Relaxed structures from a DFT study of Mg on Si's site at the Frank partial of interstitial type in Si (Fd-3m)

They can include metastable forms and reference structures, such as a clean host or a free molecule. Learned potentials proposed many of the starting structures, and made any amorphous part.

The defect in the dipole's cell (MgSi623), relaxed in r2SCAN:
624
Lattice="20.0514 -20.3168 -0.0005 20.2121 20.3168 -0.0013 0 0 15.3992" pbc="T T T"
Si 25.354 -12.395 0.02
Si 18.647 -9.762 0.022
Si 14.121 -9.155 0.009
Si 20.897 -9.012 0.039
Si 14.137 -6.764 0.044
Si 25.572 6.786 0.033
Si 18.8 9.019 0.034
Si 25.586 9.18 -0.001
Si 21.048 9.771 0.014
Si 14.336 12.39 0.013
Si 25.372 -10.052 0.054
Si 27.657 -9.525 0.096
Si 27.657 -7.143 0.105
Si 20.925 -6.66 0.075
Si 29.921 -6.565 0.109
Si 23.205 -5.972 0.091
Si 16.373 -5.893 0.067
Si 29.951 -4.169 0.128
Si 23.254 -3.594 0.127
Si 16.387 -3.514 0.115
Si 25.542 -2.887 0.145
Si 11.8 -2.809 0.121
Si 18.668 -2.736 0.122
Si 21.05 2.75 0.118
Si 27.927 2.838 0.095
Si 23.332 3.53 0.106
Si 16.456 3.602 0.133
Si 23.337 5.911 0.058
Si 16.498 5.977 0.093
Si 9.776 6.558 0.127
Si 18.778 6.668 0.072
Si 12.041 7.138 0.112
Si 12.038 9.519 0.092
Si 14.323 10.048 0.051
Si 25.525 -0.462 0.248
Si 18.721 -0.364 0.184
Si 21 0.378 0.179
Si 14.168 2.894 0.163
Si 9.755 4.162 0.175
Si 27.82 0.267 0.312
Si 14.176 0.473 0.276
Si 11.913 -0.293 0.427
Mg 30.484 1.522 1.038
Si 8.291 -1.334 1.476
Si 6.003 -1.134 1.603
Si 35.782 -1.926 1.746
Si 33.672 -1.053 1.711
Si 5.936 1.127 1.66
Si 3.822 1.955 1.747
Si 37.753 1.972 1.743
Si 22.076 18.35 1.739
Si 19.699 -19.148 1.759
Si 6.383 -4.764 1.842
Si 8.5 -3.629 1.842
Si 22.123 16.008 1.838
Si 19.928 19.159 1.761
Si 24.112 -16.064 1.875
Si 17.554 -16.001 1.852
Si 19.749 -15.204 1.865
Si 26.439 -13.255 1.944
Si 13.113 -13.119 1.888
Si 19.752 -12.871 1.904
Si 15.291 -12.187 1.901
Si 21.988 -12.14 1.922
Si 15.29 -9.841 1.933
Si 10.813 -9.564 1.897
Si 10.858 -7.186 1.891
Si 33.326 -4.757 1.897
Si 35.607 -4.233 1.873
Si 33.138 1.191 1.915
Si 31.394 3.735 1.909
Si 6.357 4.737 1.901
Si 33.408 4.902 1.862
Si 28.848 7.216 1.891
Si 22.198 9.031 1.941
Si 28.893 9.598 1.89
Si 24.426 9.889 1.92
Si 17.704 12.153 1.917
Si 24.431 12.248 1.886
Si 19.936 12.886 1.896
Si 13.252 13.239 1.94
Si 26.613 13.227 1.866
Si 19.928 15.219 1.855
Si 28.739 -10.447 2.023
Si 22.018 -9.802 1.96
Si 24.296 -9.17 1.98
Si 17.515 -9 1.95
Si 30.999 -7.502 2.022
Si 24.329 -6.8 2.01
Si 17.529 -6.642 1.988
Si 26.617 -6.175 2.031
Si 12.98 -6.025 1.973
Si 19.791 -5.873 2.003
Si 12.969 -3.589 2.036
Si 19.824 -3.511 2.042
Si 15.231 -2.733 2.047
Si 24.49 2.747 2.036
Si 19.893 3.529 2.039
Si 26.755 3.604 2.021
Si 19.922 5.893 1.999
Si 26.731 6.045 1.959
Si 13.108 6.205 2.041
Si 22.185 6.669 1.979
Si 15.39 6.823 2.015
Si 8.692 7.492 2.037
Si 15.411 9.185 1.979
Si 17.686 9.817 1.956
Si 10.954 10.436 2.02
Si 26.681 -3.749 2.058
Si 28.986 -3.104 2.083
Si 22.114 -2.783 2.054
Si 22.146 -0.407 2.111
Si 17.577 0.422 2.116
Si 17.603 2.798 2.06
Si 10.791 3.156 2.134
Si 13.071 3.798 2.078
Si 15.308 -0.338 2.173
Si 24.418 0.351 2.156
Si 29.021 -0.614 2.311
Si 10.871 0.719 2.428
Si 8.816 -0.063 3.339
Si 31.202 0.19 3.269
Si 5.024 -1.924 3.549
Si 36.74 1.167 3.648
Si 7.138 1.597 3.58
Si 34.574 1.943 3.595
Si 20.724 -18.344 3.687
Si 32.582 -1.665 3.665
Si 2.868 -1.158 3.655
Si 36.817 -1.147 3.665
Si 2.815 1.155 3.669
Si 18.908 18.358 3.685
Si 20.825 -16.002 3.784
Si 23.043 -15.264 3.802
Si 16.484 -15.222 3.79
Si 23.076 -12.95 3.843
Si 16.437 -12.898 3.821
Si 18.649 -12.093 3.834
Si 11.955 -10.212 3.829
Si 9.707 -6.533 3.806
Si 5.177 -4.214 3.758
Si 9.724 -4.143 3.79
Si 32.257 -3.932 3.839
Si 7.44 3.881 3.822
Si 30.031 4.199 3.779
Si 34.532 4.242 3.784
Si 29.991 6.578 3.811
Si 32.125 7.745 3.813
Si 25.586 9.181 3.847
Si 27.744 10.254 3.816
Si 21.05 12.112 3.824
Si 27.785 12.619 3.795
Si 23.262 12.921 3.807
Si 16.613 12.959 3.838
Si 23.221 15.243 3.768
Si 16.637 15.275 3.794
Si 18.852 16.014 3.777
Si 25.355 -12.393 3.868
Si 25.374 -10.049 3.903
Si 18.657 -9.751 3.871
Si 27.658 -9.522 3.943
Si 14.121 -9.152 3.861
Si 20.906 -9.003 3.888
Si 14.137 -6.762 3.897
Si 20.935 -6.651 3.923
Si 23.216 -5.962 3.938
Si 16.374 -5.892 3.917
Si 27.957 2.849 3.947
Si 23.337 5.912 3.907
Si 16.498 5.977 3.943
Si 18.778 6.668 3.921
Si 25.572 6.786 3.882
Si 18.8 9.019 3.884
Si 12.038 9.52 3.942
Si 21.048 9.771 3.863
Si 14.324 10.047 3.904
Si 14.338 12.389 3.868
Si 27.657 -7.138 3.954
Si 29.918 -6.559 3.956
Si 29.943 -4.158 3.995
Si 23.268 -3.585 3.97
Si 16.387 -3.513 3.965
Si 25.563 -2.877 3.991
Si 11.798 -2.808 3.971
Si 18.668 -2.735 3.97
Si 18.72 -0.364 4.032
Si 20.999 0.378 4.025
Si 21.049 2.75 3.966
Si 14.167 2.894 4.012
Si 23.33 3.531 3.952
Si 16.456 3.602 3.982
Si 9.754 4.161 4.025
Si 9.775 6.558 3.977
Si 12.04 7.138 3.962
Si 25.61 -0.459 4.076
Si 14.174 0.473 4.126
Si 27.903 0.323 4.19
Si 11.909 -0.293 4.278
Si 8.29 -1.333 5.327
Si 31.465 1.408 5.323
Si 6.002 -1.134 5.452
Si 5.932 1.127 5.508
Si 19.708 -19.145 5.607
Si 35.867 -1.952 5.614
Si 33.771 -1.104 5.569
Si 33.733 1.164 5.559
Si 3.819 1.956 5.595
Si 37.766 1.98 5.586
Si 22.071 18.351 5.587
Si 19.922 19.16 5.608
Si 24.112 -16.063 5.725
Si 17.568 -15.994 5.707
Si 19.76 -15.203 5.718
Si 13.092 -13.184 5.731
Si 15.274 -12.216 5.749
Si 10.856 -7.181 5.743
Si 6.383 -4.764 5.692
Si 35.632 -4.25 5.726
Si 8.5 -3.628 5.692
Si 31.217 3.69 5.701
Si 33.328 4.811 5.707
Si 28.844 7.232 5.742
Si 28.89 9.609 5.745
Si 24.432 12.247 5.735
Si 19.938 12.883 5.746
Si 26.614 13.227 5.717
Si 19.931 15.215 5.705
Si 22.124 16.009 5.687
Si 26.439 -13.253 5.793
Si 19.756 -12.871 5.755
Si 21.99 -12.143 5.772
Si 15.28 -9.861 5.781
Si 22.014 -9.807 5.81
Si 10.81 -9.556 5.751
Si 24.289 -9.181 5.83
Si 17.509 -9.009 5.799
Si 17.527 -6.648 5.837
Si 12.979 -6.022 5.824
Si 33.344 -4.755 5.765
Si 6.357 4.738 5.75
Si 19.921 5.892 5.848
Si 26.731 6.055 5.811
Si 22.184 6.669 5.828
Si 22.198 9.031 5.791
Si 15.412 9.184 5.831
Si 17.686 9.817 5.806
Si 24.427 9.889 5.77
Si 17.704 12.154 5.766
Si 13.257 13.241 5.798
Si 28.74 -10.443 5.872
Si 31.002 -7.494 5.871
Si 24.314 -6.817 5.861
Si 26.595 -6.201 5.882
Si 19.791 -5.876 5.851
Si 26.638 -3.792 5.911
Si 12.968 -3.588 5.886
Si 19.827 -3.512 5.888
Si 22.119 -2.783 5.898
Si 15.23 -2.732 5.897
Si 22.164 -0.407 5.942
Si 17.602 2.798 5.909
Si 24.497 2.751 5.877
Si 19.892 3.529 5.886
Si 26.759 3.618 5.861
Si 13.071 3.797 5.928
Si 13.108 6.204 5.89
Si 15.39 6.822 5.866
Si 8.692 7.494 5.886
Si 10.955 10.442 5.868
Si 28.915 -3.147 5.952
Si 15.306 -0.338 6.022
Si 17.575 0.422 5.963
Si 24.447 0.353 5.976
Si 10.79 3.155 5.984
Si 28.848 -0.703 6.218
Si 10.866 0.719 6.28
Si 30.887 0.083 7.129
Si 8.808 -0.06 7.191
Si 5.023 -1.924 7.399
Si 7.123 1.597 7.436
Si 20.727 -18.343 7.542
Si 32.545 -1.585 7.464
Si 2.867 -1.158 7.503
Si 36.85 -1.142 7.54
Si 2.816 1.156 7.521
Si 36.823 1.172 7.535
Si 34.682 1.955 7.499
Si 18.932 18.353 7.549
Si 20.829 -16.001 7.638
Si 16.475 -15.218 7.634
Si 5.178 -4.213 7.608
Si 9.723 -4.141 7.642
Si 29.975 4.182 7.639
Si 34.521 4.247 7.625
Si 27.784 12.622 7.649
Si 23.223 15.243 7.617
Si 18.86 16.01 7.631
Si 23.046 -15.265 7.655
Si 23.077 -12.951 7.695
Si 16.436 -12.898 7.67
Si 25.356 -12.394 7.719
Si 18.648 -12.094 7.684
Si 11.958 -10.22 7.674
Si 18.653 -9.754 7.721
Si 14.12 -9.156 7.709
Si 20.901 -9.007 7.738
Si 14.137 -6.765 7.745
Si 9.706 -6.531 7.658
Si 32.253 -3.874 7.67
Si 7.438 3.879 7.672
Si 29.993 6.571 7.653
Si 25.569 6.789 7.733
Si 32.126 7.734 7.656
Si 18.801 9.018 7.733
Si 25.584 9.183 7.699
Si 21.049 9.77 7.713
Si 27.741 10.258 7.671
Si 21.051 12.111 7.674
Si 14.34 12.388 7.722
Si 23.263 12.92 7.657
Si 16.617 12.954 7.692
Si 16.646 15.268 7.654
Si 25.373 -10.051 7.753
Si 27.658 -9.524 7.793
Si 27.656 -7.142 7.804
Si 20.927 -6.657 7.773
Si 29.92 -6.561 7.81
Si 23.206 -5.97 7.789
Si 16.373 -5.894 7.765
Si 29.941 -4.164 7.845
Si 23.252 -3.594 7.823
Si 16.387 -3.515 7.813
Si 25.538 -2.887 7.843
Si 11.798 -2.808 7.822
Si 18.668 -2.736 7.816
Si 21.051 2.75 7.812
Si 27.912 2.828 7.799
Si 23.332 3.53 7.797
Si 16.457 3.601 7.832
Si 23.336 5.912 7.756
Si 16.499 5.976 7.793
Si 9.774 6.557 7.826
Si 18.778 6.667 7.771
Si 12.039 7.137 7.811
Si 12.038 9.519 7.79
Si 14.324 10.046 7.755
Si 25.535 -0.463 7.944
Si 18.724 -0.365 7.874
Si 21.005 0.377 7.861
Si 14.168 2.893 7.862
Si 9.752 4.16 7.874
Si 14.174 0.473 7.974
Si 11.91 -0.293 8.127
Si 27.794 0.304 8.062
Si 31.392 1.366 9.107
Si 8.284 -1.332 9.177
Si 5.996 -1.134 9.305
Si 33.727 -1.109 9.403
Si 5.916 1.127 9.369
Si 33.668 1.154 9.371
Si 22.085 18.35 9.443
Si 19.737 -19.146 9.48
Si 6.38 -4.762 9.545
Si 8.498 -3.627 9.543
Si 35.837 -1.945 9.457
Si 3.797 1.952 9.462
Si 37.807 1.984 9.475
Si 31.199 3.653 9.535
Si 22.129 16.008 9.539
Si 19.941 19.16 9.468
Si 24.111 -16.067 9.577
Si 17.56 -15.991 9.555
Si 19.754 -15.203 9.567
Si 26.437 -13.256 9.643
Si 13.083 -13.198 9.577
Si 19.753 -12.872 9.605
Si 15.266 -12.226 9.597
Si 21.987 -12.146 9.623
Si 15.275 -9.869 9.63
Si 10.811 -9.566 9.597
Si 17.504 -9.015 9.649
Si 10.857 -7.187 9.591
Si 33.329 -4.734 9.599
Si 35.624 -4.247 9.572
Si 6.356 4.736 9.601
Si 33.31 4.794 9.552
Si 28.845 7.215 9.59
Si 22.198 9.031 9.642
Si 28.89 9.596 9.593
Si 24.426 9.891 9.622
Si 17.708 12.15 9.618
Si 24.43 12.249 9.587
Si 19.941 12.882 9.597
Si 26.612 13.229 9.57
Si 13.252 13.255 9.641
Si 19.937 15.213 9.558
Si 28.739 -10.447 9.722
Si 22.01 -9.811 9.66
Si 24.284 -9.186 9.68
Si 31.001 -7.504 9.719
Si 24.306 -6.824 9.71
Si 17.521 -6.654 9.687
Si 26.586 -6.21 9.731
Si 12.98 -6.027 9.673
Si 19.783 -5.882 9.701
Si 12.969 -3.59 9.735
Si 19.816 -3.518 9.738
Si 22.102 -2.79 9.749
Si 15.232 -2.734 9.746
Si 24.478 2.745 9.732
Si 19.896 3.528 9.737
Si 26.737 3.606 9.714
Si 19.922 5.892 9.699
Si 26.726 6.046 9.661
Si 13.108 6.204 9.74
Si 22.185 6.668 9.679
Si 15.391 6.819 9.715
Si 8.69 7.491 9.736
Si 15.413 9.181 9.68
Si 17.688 9.814 9.657
Si 10.955 10.435 9.717
Si 26.623 -3.805 9.758
Si 28.899 -3.164 9.797
Si 22.126 -0.412 9.799
Si 24.387 0.347 9.837
Si 17.58 0.421 9.81
Si 17.605 2.797 9.758
Si 10.79 3.155 9.834
Si 13.071 3.798 9.777
Si 15.31 -0.339 9.869
Si 28.813 -0.724 10.049
Si 10.871 0.719 10.128
Si 30.856 0.086 10.943
Si 8.815 -0.062 11.037
Si 5.022 -1.922 11.255
Si 32.517 -1.578 11.314
Si 7.134 1.598 11.278
Si 34.619 1.941 11.335
Si 20.695 -18.347 11.436
Si 2.866 -1.156 11.364
Si 36.838 -1.14 11.377
Si 2.793 1.156 11.398
Si 36.774 1.173 11.38
Si 18.922 18.356 11.392
Si 20.822 -16.005 11.489
Si 23.04 -15.269 11.505
Si 16.463 -15.227 11.484
Si 23.072 -12.955 11.545
Si 16.429 -12.905 11.518
Si 18.641 -12.1 11.533
Si 11.958 -10.227 11.522
Si 9.707 -6.532 11.505
Si 5.175 -4.212 11.461
Si 9.725 -4.142 11.489
Si 32.242 -3.872 11.517
Si 7.44 3.88 11.522
Si 29.976 4.155 11.488
Si 34.506 4.236 11.471
Si 29.997 6.551 11.501
Si 32.125 7.724 11.505
Si 25.585 9.182 11.549
Si 27.745 10.252 11.519
Si 21.05 12.112 11.527
Si 27.786 12.618 11.498
Si 23.262 12.922 11.51
Si 16.616 12.956 11.538
Si 23.22 15.244 11.472
Si 16.645 15.27 11.497
Si 18.858 16.013 11.477
Si 25.352 -12.399 11.569
Si 25.368 -10.057 11.603
Si 18.648 -9.76 11.571
Si 27.653 -9.531 11.642
Si 14.119 -9.161 11.559
Si 20.895 -9.014 11.588
Si 14.136 -6.768 11.595
Si 20.92 -6.663 11.623
Si 23.197 -5.979 11.638
Si 16.372 -5.896 11.616
Si 27.907 2.809 11.639
Si 23.337 5.912 11.608
Si 16.499 5.975 11.643
Si 18.779 6.667 11.622
Si 25.571 6.789 11.583
Si 18.801 9.018 11.585
Si 12.039 9.519 11.641
Si 21.049 9.77 11.565
Si 14.324 10.047 11.6
Si 14.339 12.389 11.561
Si 27.649 -7.151 11.653
Si 29.916 -6.577 11.655
Si 29.931 -4.186 11.683
Si 23.238 -3.603 11.671
Si 16.386 -3.516 11.664
Si 25.522 -2.905 11.692
Si 11.8 -2.808 11.67
Si 18.666 -2.737 11.67
Si 18.716 -0.365 11.73
Si 20.992 0.378 11.722
Si 21.049 2.75 11.668
Si 14.169 2.893 11.711
Si 23.331 3.531 11.656
Si 16.458 3.6 11.682
Si 9.754 4.161 11.725
Si 9.775 6.557 11.677
Si 12.04 7.138 11.661
Si 25.498 -0.482 11.784
Si 14.178 0.473 11.823
Si 27.744 0.274 11.879
Si 11.914 -0.293 11.975
Si 31.345 1.303 12.942
Si 8.293 -1.333 13.026
Si 6.006 -1.134 13.154
Si 33.734 -1.11 13.242
Si 5.939 1.127 13.212
Si 33.622 1.153 13.241
Si 35.841 -1.945 13.298
Si 3.827 1.955 13.303
Si 22.066 18.355 13.296
Si 19.915 19.163 13.322
Si 19.638 -19.144 13.359
Si 24.112 -16.063 13.427
Si 17.546 -16.006 13.404
Si 19.743 -15.214 13.416
Si 13.08 -13.211 13.427
Si 15.262 -12.232 13.446
Si 10.812 -9.563 13.443
Si 10.857 -7.185 13.439
Si 6.383 -4.763 13.393
Si 33.337 -4.748 13.43
Si 35.626 -4.246 13.415
Si 8.501 -3.628 13.392
Si 37.668 1.968 13.378
Si 31.194 3.608 13.387
Si 33.3 4.777 13.402
Si 28.856 7.208 13.438
Si 28.896 9.593 13.442
Si 24.432 12.247 13.437
Si 19.936 12.886 13.448
Si 26.613 13.227 13.417
Si 19.926 15.219 13.411
Si 22.119 16.012 13.39
Si 26.439 -13.254 13.494
Si 19.743 -12.882 13.455
Si 21.977 -12.156 13.473
Si 15.274 -9.872 13.481
Si 22.001 -9.822 13.51
Si 24.274 -9.2 13.53
Si 17.503 -9.017 13.499
Si 17.522 -6.654 13.538
Si 12.98 -6.025 13.522
Si 6.357 4.738 13.451
Si 19.922 5.892 13.55
Si 26.733 6.051 13.51
Si 22.184 6.668 13.53
Si 22.198 9.03 13.492
Si 15.412 9.184 13.528
Si 17.686 9.818 13.507
Si 24.426 9.889 13.471
Si 17.703 12.154 13.469
Si 13.255 13.245 13.482
Si 28.74 -10.444 13.572
Si 31.003 -7.5 13.57
Si 24.291 -6.842 13.561
Si 26.566 -6.238 13.582
Si 19.785 -5.881 13.553
Si 26.589 -3.844 13.608
Si 12.969 -3.589 13.585
Si 19.82 -3.517 13.591
Si 28.854 -3.23 13.627
Si 22.109 -2.787 13.604
Si 15.231 -2.733 13.596
Si 24.491 2.747 13.588
Si 17.603 2.797 13.61
Si 19.893 3.528 13.589
Si 26.758 3.614 13.553
Si 13.072 3.798 13.627
Si 13.109 6.204 13.59
Si 15.39 6.822 13.564
Si 8.692 7.493 13.587
Si 10.955 10.438 13.569
Si 22.132 -0.409 13.654
Si 15.308 -0.339 13.722
Si 24.399 0.35 13.694
Si 17.578 0.422 13.666
Si 10.791 3.155 13.684
Si 28.733 -0.821 13.811
Si 10.874 0.719 13.977
Si 30.786 -0.172 14.619
Si 8.819 -0.064 14.889
Si 5.026 -1.924 15.1
Si 32.547 -1.63 15.148
Si 7.142 1.597 15.131
Si 20.726 -18.345 15.247
Si 2.87 -1.158 15.206
Si 36.805 -1.135 15.237
Si 2.817 1.154 15.222
Si 18.897 18.366 15.248
Si 20.823 -16.004 15.336
Si 16.455 -15.246 15.331
Si 5.177 -4.213 15.308
Si 9.725 -4.144 15.34
Si 36.571 1.172 15.298
Si 34.331 1.9 15.337
Si 34.495 4.206 15.318
Si 27.786 12.617 15.345
Si 23.221 15.244 15.317
Si 18.843 16.02 15.33
Si 23.041 -15.265 15.354
Si 23.074 -12.952 15.394
Si 16.419 -12.917 15.369
Si 18.634 -12.106 15.383
Si 11.957 -10.217 15.37
Si 9.707 -6.534 15.355
Si 32.268 -3.909 15.353
Si 7.441 3.881 15.372
Si 30.062 4.174 15.387
Si 30.005 6.566 15.362
Si 32.135 7.737 15.355
Si 27.745 10.252 15.365
Si 21.049 12.112 15.375
Si 23.262 12.922 15.357
Si 16.611 12.961 15.391
Si 16.63 15.277 15.353
